Relaxed structures from a DFT study of V on Si's site in SiC (P63mc); 4H polytype, quasi-cubic (k) Si site

They can include metastable forms, forms that only their symmetry keeps from distorting, and reference structures, such as a clean host or a free molecule. Many lattices were held, and may come from another functional.

A supercell with the defect (36 C, 35 Si and 1 V atoms, charge -1, net moment 2 μB), relaxed in r2SCAN:
72
Lattice="9.228 0 0 4.614 7.9917 0 0 0 10.0714" pbc="T T T"
C 4.614 2.664 1.887
C 7.692 2.664 1.89
C 10.764 2.664 1.89
C 6.153 5.33 1.89
C 9.228 5.328 1.882
C 12.303 5.33 1.89
C 7.689 7.99 1.89
C 10.768 7.99 1.89
C 0 0 1.991
Si 3.074 1.775 2.514
Si 6.155 1.775 2.514
Si 9.228 1.763 2.528
Si 4.614 4.443 2.514
Si 7.689 4.44 2.512
Si 10.767 4.439 2.512
Si 6.141 7.11 2.528
Si 9.229 7.105 2.512
Si 12.316 7.11 2.528
C 3.076 1.776 4.412
C 6.153 1.776 4.412
C 9.228 1.786 4.43
C 4.614 4.44 4.412
C 7.692 4.441 4.404
C 10.764 4.441 4.404
C 6.161 7.099 4.43
C 9.228 7.101 4.404
C 12.296 7.099 4.43
Si 0 0 5.045
Si 4.614 2.664 5.039
Si 7.692 2.669 5.036
Si 10.765 2.669 5.036
Si 6.158 5.327 5.036
Si 9.228 5.328 5.033
Si 12.299 5.327 5.036
Si 7.694 7.988 5.036
Si 10.763 7.988 5.036
C 0 0 6.947
C 4.614 2.664 6.929
C 7.689 2.673 6.913
C 10.768 2.672 6.913
C 6.159 5.322 6.913
C 9.228 5.328 6.921
C 12.298 5.322 6.913
C 7.699 7.989 6.913
C 10.758 7.989 6.913
Si 1.559 0.9 7.557
Si 4.614 0.885 7.563
Si 7.67 0.9 7.557
Si 9.228 3.549 7.553
Si 3.073 3.554 7.563
Si 6.155 3.554 7.563
Si 4.614 6.192 7.557
Si 7.688 6.217 7.553
Si 10.769 6.217 7.553
C 1.656 0.956 9.396
C 7.573 0.956 9.396
C 9.228 3.551 9.446
C 4.614 6.08 9.396
C 7.689 6.216 9.446
C 10.767 6.216 9.446
C 4.615 0.882 9.454
C 3.071 3.555 9.454
C 6.157 3.555 9.454
V 0 0 10.006
Si 3.079 0.01 10.067
Si 6.151 0.011 10.066
Si 1.548 2.66 10.066
Si 4.614 2.664 10.066
Si 7.68 2.661 10.067
Si 3.084 5.321 10.067
Si 6.144 5.321 10.066
Si 9.228 5.328 10.064

A supercell with the defect (128 C, 127 Si and 1 V atoms, charge -1, net moment 2 μB), relaxed in r2SCAN:
256
Lattice="12.304 0 0 6.152 10.6556 0 0 0 20.1428" pbc="T T T"
Si 6.151 -0.001 0.001
Si 3.075 5.327 0.001
Si 9.227 5.327 0
C 4.613 2.663 1.887
C 7.691 2.663 1.887
C 10.766 2.666 1.889
C 13.842 2.666 1.89
C 6.152 5.329 1.887
C 9.23 5.329 1.89
C 12.304 5.327 1.889
C 15.378 5.329 1.891
C 7.691 7.99 1.889
C 10.766 7.991 1.889
C 13.842 7.991 1.889
C 16.916 7.991 1.89
C 9.23 10.654 1.89
C 12.304 10.653 1.891
C 15.378 10.654 1.89
C 0 0 1.987
Si 3.073 1.774 2.514
Si 6.153 1.776 2.514
Si 9.233 1.774 2.514
Si 12.305 1.766 2.523
Si 4.614 4.441 2.514
Si 7.691 4.441 2.514
Si 10.767 4.437 2.517
Si 13.843 4.438 2.517
Si 6.153 7.109 2.514
Si 9.226 7.106 2.517
Si 12.305 7.104 2.515
Si 15.383 7.106 2.517
Si 7.681 9.774 2.523
Si 10.764 9.77 2.517
Si 13.845 9.77 2.517
Si 16.929 9.774 2.523
C 3.077 1.777 4.414
C 6.154 1.778 4.412
C 9.231 1.777 4.414
C 12.306 1.79 4.428
C 4.616 4.442 4.412
C 7.692 4.442 4.412
C 10.768 4.443 4.414
C 13.844 4.443 4.415
C 6.154 7.107 4.414
C 9.231 7.104 4.414
C 12.306 7.105 4.413
C 15.381 7.104 4.415
C 7.703 9.763 4.428
C 10.77 9.769 4.415
C 13.843 9.769 4.415
C 16.91 9.763 4.428
Si 0.001 0.001 5.026
Si 6.153 0 5.033
Si 4.614 2.664 5.032
Si 7.692 2.664 5.032
Si 10.769 2.666 5.038
Si 13.842 2.666 5.038
Si 3.077 5.329 5.033
Si 6.153 5.33 5.032
Si 9.229 5.329 5.033
Si 12.305 5.328 5.033
Si 7.693 7.993 5.038
Si 10.767 7.993 5.033
Si 13.843 7.993 5.034
Si 16.917 7.993 5.038
Si 9.23 10.654 5.038
Si 15.381 10.654 5.038
C 0 0 6.924
C 3.078 0.001 6.928
C 6.152 0.001 6.924
C 9.226 0.001 6.928
C 1.54 2.665 6.928
C 4.615 2.664 6.924
C 7.69 2.664 6.924
C 10.764 2.665 6.928
C 3.077 5.328 6.924
C 6.152 5.328 6.924
C 9.228 5.328 6.924
C 12.304 5.328 6.924
C 4.614 7.989 6.928
C 7.69 7.99 6.928
C 10.766 7.992 6.924
C 13.842 7.992 6.924
Si 1.537 0.887 7.553
Si 4.614 0.888 7.555
Si 7.689 0.888 7.554
Si 10.766 0.887 7.553
Si 3.076 3.551 7.555
Si 6.151 3.551 7.552
Si 9.227 3.551 7.554
Si 12.303 3.551 7.554
Si 4.614 6.215 7.554
Si 7.689 6.215 7.554
Si 10.765 6.215 7.552
Si 13.842 6.215 7.552
Si 6.151 8.88 7.553
Si 9.227 8.879 7.554
Si 12.303 8.88 7.552
Si 15.38 8.879 7.554
C 1.536 0.886 9.448
C 4.612 0.887 9.449
C 7.688 0.887 9.449
C 10.764 0.886 9.448
C 3.075 3.55 9.449
C 6.15 3.55 9.447
C 9.225 3.55 9.449
C 12.302 3.55 9.448
C 4.613 6.213 9.449
C 7.688 6.213 9.449
C 10.764 6.214 9.447
C 13.84 6.214 9.447
C 6.15 8.878 9.448
C 9.226 8.878 9.448
C 12.302 8.878 9.447
C 15.378 8.878 9.448
Si -0.001 -0.001 10.072
Si 3.075 -0.001 10.072
Si 6.151 0 10.071
Si 9.227 -0.001 10.072
Si 1.537 2.663 10.072
Si 4.614 2.663 10.072
Si 7.689 2.663 10.072
Si 10.765 2.663 10.072
Si 3.076 5.327 10.071
Si 6.151 5.326 10.072
Si 9.226 5.327 10.071
Si 12.303 5.327 10.07
Si 4.613 7.991 10.072
Si 7.689 7.991 10.072
Si 10.765 7.991 10.07
Si 13.841 7.991 10.07
C 0 0 11.958
C 3.076 0 11.958
C 6.152 0 11.956
C 9.228 0 11.958
C 1.538 2.664 11.958
C 4.614 2.664 11.958
C 7.689 2.664 11.959
C 10.766 2.664 11.958
C 3.076 5.327 11.957
C 6.152 5.327 11.959
C 9.227 5.327 11.957
C 12.304 5.328 11.955
C 4.614 7.992 11.958
C 7.69 7.992 11.958
C 10.766 7.991 11.955
C 13.841 7.991 11.955
Si 3.077 1.777 12.591
Si 6.153 1.776 12.592
Si 9.228 1.777 12.591
Si 12.305 1.775 12.593
Si 4.615 4.44 12.592
Si 7.691 4.44 12.592
Si 10.767 4.441 12.588
Si 13.842 4.441 12.588
Si 6.153 7.104 12.591
Si 9.23 7.104 12.588
Si 12.305 7.104 12.589
Si 15.38 7.104 12.588
Si 7.689 9.769 12.593
Si 10.767 9.767 12.588
Si 13.842 9.767 12.588
Si 16.92 9.769 12.593
C 3.079 1.778 14.48
C 6.154 1.777 14.483
C 9.23 1.778 14.48
C 12.306 1.776 14.484
C 4.616 4.442 14.483
C 7.692 4.442 14.483
C 10.768 4.444 14.477
C 13.844 4.444 14.477
C 6.154 7.105 14.48
C 9.232 7.105 14.477
C 12.306 7.105 14.48
C 15.38 7.105 14.477
C 7.691 9.77 14.484
C 10.77 9.768 14.477
C 13.842 9.768 14.477
C 16.921 9.77 14.484
Si 0.001 0.001 15.126
Si 6.153 -0.001 15.107
Si 4.614 2.664 15.111
Si 7.692 2.664 15.111
Si 10.767 2.668 15.106
Si 13.843 2.668 15.105
Si 6.153 5.33 15.111
Si 9.23 5.329 15.108
Si 12.305 5.329 15.107
Si 15.38 5.33 15.107
Si 7.694 7.991 15.106
Si 10.767 7.992 15.107
Si 13.842 7.992 15.107
Si 16.916 7.991 15.105
Si 9.232 10.654 15.105
Si 15.378 10.654 15.105
C 0 0 17.021
C 4.614 2.664 16.996
C 7.691 2.664 16.996
C 10.766 2.673 16.981
C 13.843 2.673 16.98
C 6.152 5.329 16.996
C 9.229 5.329 16.991
C 12.304 5.329 16.992
C 15.379 5.329 16.99
C 7.698 7.987 16.981
C 10.767 7.991 16.992
C 13.841 7.991 16.992
C 16.91 7.987 16.98
C 9.237 10.652 16.98
C 12.304 10.654 16.99
C 15.372 10.651 16.98
Si 1.561 0.901 17.628
Si 4.615 0.884 17.629
Si 7.688 0.884 17.629
Si 10.742 0.9 17.63
Si 12.303 3.549 17.624
Si 3.073 3.554 17.629
Si 6.152 3.551 17.629
Si 9.23 3.554 17.629
Si 4.61 6.216 17.629
Si 7.693 6.216 17.629
Si 10.765 6.215 17.626
Si 13.841 6.215 17.626
Si 6.151 8.852 17.63
Si 9.225 8.88 17.624
Si 12.303 8.879 17.626
Si 15.381 8.88 17.624
C 4.633 0.884 19.52
C 7.668 0.884 19.52
C 1.663 0.96 19.468
C 10.637 0.959 19.468
C 3.082 3.57 19.52
C 6.151 3.551 19.52
C 9.219 3.569 19.52
C 12.302 3.55 19.517
C 4.6 6.198 19.52
C 7.701 6.199 19.52
C 10.765 6.215 19.519
C 13.839 6.214 19.519
C 6.15 8.731 19.468
C 9.226 8.878 19.517
C 12.302 8.876 19.519
C 15.376 8.877 19.517
V 0.002 0.001 20.074
Si 3.086 0.009 20.138
Si 9.218 0.009 20.137
Si 1.552 2.668 20.138
Si 4.613 2.663 20.139
Si 7.69 2.663 20.139
Si 10.749 2.667 20.136
Si 6.152 5.328 20.138
Si 12.303 5.324 20.14
Si 4.617 7.977 20.137
Si 7.684 7.975 20.136
Si 10.763 7.992 20.14
Si 13.843 7.992 20.14

A supercell with the defect (36 C, 35 Si and 1 V atoms, charge -1, net moment 2 μB), relaxed in HSE06 with r2SCAN's correction to the forces for the k-mesh:
72
Lattice="9.2062 0 0 4.6031 7.9728 0 0 0 10.0483" pbc="T T T"
C 4.603 2.657 1.882
C 7.674 2.657 1.885
C 10.738 2.656 1.884
C 6.138 5.317 1.884
C 9.206 5.315 1.877
C 12.274 5.317 1.884
C 7.671 7.97 1.884
C 10.742 7.97 1.884
C 0 0 1.994
Si 3.069 1.772 2.508
Si 6.143 1.772 2.508
Si 9.209 1.762 2.525
Si 4.606 4.434 2.508
Si 7.673 4.431 2.505
Si 10.744 4.43 2.505
Si 6.13 7.094 2.525
Si 9.209 7.09 2.505
Si 12.287 7.094 2.525
C 3.075 1.777 4.401
C 6.144 1.777 4.401
C 9.213 1.788 4.42
C 4.61 4.435 4.401
C 7.68 4.436 4.393
C 10.745 4.436 4.393
C 6.153 7.087 4.42
C 9.213 7.09 4.393
C 12.272 7.087 4.42
Si 0.003 0.003 5.031
Si 3.076 -0.001 5.023
Si 6.137 -0.001 5.024
Si 4.606 2.661 5.026
Si 7.676 2.667 5.023
Si 10.743 2.666 5.024
Si 6.146 5.317 5.023
Si 9.209 5.319 5.02
Si 12.273 5.317 5.023
C 0.001 0 6.927
C 4.604 2.657 6.912
C 7.671 2.666 6.896
C 10.744 2.666 6.896
C 6.145 5.309 6.896
C 9.207 5.315 6.904
C 12.269 5.309 6.896
C 7.682 7.97 6.896
C 10.733 7.97 6.896
Si 1.553 0.895 7.537
Si 4.601 0.88 7.546
Si 7.65 0.895 7.537
Si 3.064 3.543 7.546
Si 6.139 3.543 7.546
Si 9.205 3.539 7.535
Si 4.601 6.175 7.537
Si 7.668 6.2 7.535
Si 10.741 6.2 7.535
C 1.644 0.947 9.373
C 4.597 0.874 9.432
C 7.55 0.948 9.373
C 3.057 3.541 9.432
C 6.137 3.541 9.432
C 9.2 3.538 9.423
C 4.597 6.061 9.372
C 7.665 6.196 9.423
C 10.735 6.196 9.423
Si 3.068 0.008 10.041
Si 6.133 0.009 10.041
Si 1.541 2.652 10.041
Si 4.6 2.655 10.042
Si 7.659 2.652 10.042
Si 3.073 5.306 10.041
Si 6.126 5.306 10.041
Si 9.203 5.313 10.039
V 13.806 7.97 9.994

A supercell with the defect (36 C, 35 Si and 1 V atoms, charge -1, net moment 2 μB), relaxed in PBEsol with r2SCAN's correction to the forces for the k-mesh:
72
Lattice="9.2371 0 0 4.6185 7.9995 0 0 0 10.0796" pbc="T T T"
Si 3.079 0.005 0
Si 1.544 2.662 -0.001
Si 3.08 5.325 0.001
C 1.539 2.666 1.893
C 4.619 2.666 1.888
C 7.7 2.666 1.892
C 6.16 5.334 1.893
C 9.237 5.332 1.885
C 12.315 5.333 1.893
C 7.699 7.997 1.893
C 10.778 7.997 1.893
C 4.62 7.998 1.957
Si 3.08 1.778 2.516
Si 6.164 1.778 2.516
Si 9.241 1.765 2.522
Si 4.621 4.449 2.516
Si 7.7 4.445 2.516
Si 10.78 4.445 2.516
Si 6.149 7.12 2.523
Si 9.241 7.113 2.516
Si 12.333 7.12 2.521
C 3.086 1.784 4.415
C 6.165 1.784 4.415
C 9.244 1.792 4.427
C 4.625 4.451 4.415
C 7.706 4.452 4.409
C 10.781 4.452 4.409
C 6.171 7.113 4.428
C 9.244 7.114 4.409
C 12.316 7.114 4.428
Si 0.003 0.004 5.046
Si 3.085 0 5.038
Si 6.159 0 5.038
Si 4.622 2.67 5.043
Si 7.703 2.675 5.038
Si 10.778 2.675 5.039
Si 6.166 5.337 5.039
Si 9.241 5.337 5.039
Si 12.314 5.337 5.038
C 4.62 2.666 6.935
C 7.697 2.675 6.919
C 10.779 2.673 6.92
C 6.165 5.328 6.919
C 9.238 5.333 6.928
C 12.31 5.328 6.918
C 7.706 7.996 6.919
C 10.77 7.997 6.919
C 0.001 0 6.95
Si 1.557 0.896 7.563
Si 4.617 0.883 7.569
Si 7.677 0.898 7.56
Si 9.236 3.549 7.56
Si 3.074 3.555 7.57
Si 6.159 3.554 7.569
Si 4.617 6.198 7.561
Si 7.693 6.221 7.561
Si 10.777 6.221 7.56
C 1.64 0.944 9.411
C 7.584 0.944 9.407
C 4.61 6.093 9.409
C 4.613 0.877 9.461
C 9.231 3.549 9.455
C 3.067 3.554 9.461
C 6.157 3.553 9.461
C 7.69 6.217 9.455
C 10.77 6.216 9.455
V 13.85 7.997 9.988
Si 6.153 0.004 10.079
Si 4.615 2.664 10.074
Si 7.687 2.662 10.078
Si 6.148 5.325 10.078
Si 9.233 5.33 10.073
